Relaxed point defects in Nb3B2 (P4/mbm)

Each is one defect in a periodic cell, named by the atoms that it adds and removes. Nearby atoms may have rearranged, and its site needn't be the most stable one. Unless it was free, the lattice is the bulk crystal's, which may come from another functional.

One interstitial H atom (B32HNb48), relaxed in PBEsol with the lattice free:
81
Lattice="-6.1677 -6.1675 -6.5502 -6.168 6.1678 -6.5502 6.1677 6.1675 -6.5502" pbc="T T T"
B -6.82 3.733 -16.384
B -3.735 5.512 -16.383
Nb -6.167 6.165 -16.386
Nb -5.063 4.177 -14.751
Nb -4.177 7.27 -14.752
Nb -7.267 1.977 -14.747
Nb -1.982 5.065 -14.746
B -8.594 0.648 -13.103
B -2.431 0.648 -13.103
B -5.511 2.423 -13.111
Nb -9.253 3.078 -13.106
Nb -3.081 3.078 -13.106
B -6.824 3.721 -13.125
B -0.653 3.738 -13.103
B -3.736 5.509 -13.112
B -2.43 6.818 -13.107
Nb -3.083 9.248 -13.103
B -0.652 9.9 -13.102
Nb -8.147 -1.105 -11.468
Nb -1.983 -1.106 -11.468
Nb -10.353 1.1 -11.468
Nb -4.184 1.095 -11.468
Nb -7.266 1.983 -11.468
Nb -1.102 1.979 -11.468
Nb -5.056 4.155 -11.468
Nb 1.096 4.182 -11.468
Nb -1.986 5.065 -11.468
H -6.336 5.582 -11.468
Nb -4.18 7.265 -11.468
Nb -1.102 8.144 -11.468
Nb 1.103 10.349 -11.468
B -6.823 -2.435 -9.831
B -3.739 -0.657 -9.832
Nb -6.167 -0.004 -9.831
B -8.594 0.648 -9.834
B -2.431 0.648 -9.833
B -5.511 2.423 -9.825
B 0.652 2.43 -9.833
Nb -9.253 3.078 -9.83
Nb -3.081 3.078 -9.83
B -6.824 3.721 -9.811
B -0.653 3.738 -9.833
B -3.736 5.509 -9.824
B 2.429 5.507 -9.83
Nb 0 6.165 -9.831
B -2.43 6.818 -9.829
B 0.653 8.592 -9.834
Nb -3.083 9.248 -9.833
Nb -7.272 -4.18 -8.185
Nb -5.068 -1.986 -8.192
Nb -1.987 -1.106 -8.198
Nb -4.185 1.096 -8.193
Nb -7.267 1.977 -8.189
Nb -1.104 1.987 -8.201
Nb -5.063 4.177 -8.185
Nb 1.1 4.181 -8.194
Nb -1.982 5.065 -8.19
Nb 4.181 5.061 -8.187
Nb -4.177 7.27 -8.184
Nb 1.983 7.263 -8.193
B -5.515 -3.738 -6.552
B -3.739 -0.66 -6.556
Nb -6.167 -0.003 -6.554
Nb 0.005 0.012 -6.626
B -2.431 0.649 -6.562
B -5.514 2.425 -6.552
B 0.654 2.429 -6.56
Nb -3.085 3.08 -6.553
B -0.655 3.733 -6.555
B -3.735 5.512 -6.553
B 2.429 5.51 -6.553
Nb -6.167 6.165 -6.55
Nb 0.001 6.164 -6.555
Nb -2.007 -1.109 -4.918
Nb -4.182 1.096 -4.918
Nb -1.102 1.982 -4.918
Nb 1.099 4.177 -4.918
B -2.431 0.649 -3.274
B 0.654 2.429 -3.275
Nb -3.085 3.08 -3.283
Nb 0.005 0.012 -3.209
